Relaxed structures: Pm-3m SrTl(100) on Pm-3m SrTiO3(100)

1 cell of SrTl(100) on 1 of SrTiO3(100), with [001] along [010]; the film is strained by −3.2% and −3.2% in the plane and +3.6% along its normal. The learned potential PET-MAD placed the film on the substrate, for up to three pairs of terminations. DFT then relaxed up to 6 Å on each side of the interface, with the rest of the substrate held and the rest of the film rigid, and the same atoms of each slab alone.

The interface (15 O, 8 Sr, 5 Ti and 3 Tl atoms), relaxed in r2SCAN+rVV10:
31
Lattice="3.902 0 0 0 3.902 0 0 0 43.2" pbc="T T F"
O 1.948 1.948 6.649
Sr 0.004 0.002 6.857
Ti 1.952 1.952 8.55
O 3.901 1.949 8.595
O 1.95 3.9 8.594
Sr 0.002 0.001 10.603
O 1.95 1.949 10.56
O 1.951 0 12.496
O 0 1.951 12.496
Ti 1.951 1.951 12.496
Sr 0 0 14.447
O 1.951 1.951 14.447
O 1.951 0 16.398
O 0 1.951 16.398
Ti 1.951 1.951 16.398
Sr 0 0 18.349
O 1.951 1.951 18.349
O 1.952 0 20.343
O 0.001 1.951 20.343
Ti 1.951 1.951 20.263
Sr 0.001 0 22.177
O 1.952 1.951 22.314
Ti 1.952 1.95 24.169
O 0.001 1.95 24.37
O 1.952 3.901 24.37
Sr 0.001 3.901 26.069
Tl 1.952 1.95 28.078
Sr 0.001 3.901 30.199
Tl 1.951 1.95 32.378
Sr 0.003 0 34.388
Tl 1.957 1.946 36.453

The strained slab of Pm-3m SrTl(100) alone (3 Sr and 3 Tl atoms), relaxed in r2SCAN+rVV10:
6
Lattice="3.902 0 0 0 3.902 0 0 0 24" pbc="T T F"
Sr 0.002 3.898 6.784
Tl 1.953 1.947 8.704
Sr 0.001 3.898 10.934
Tl 1.951 1.947 13.106
Sr 0.002 3.899 15.116
Tl 1.956 1.943 17.181
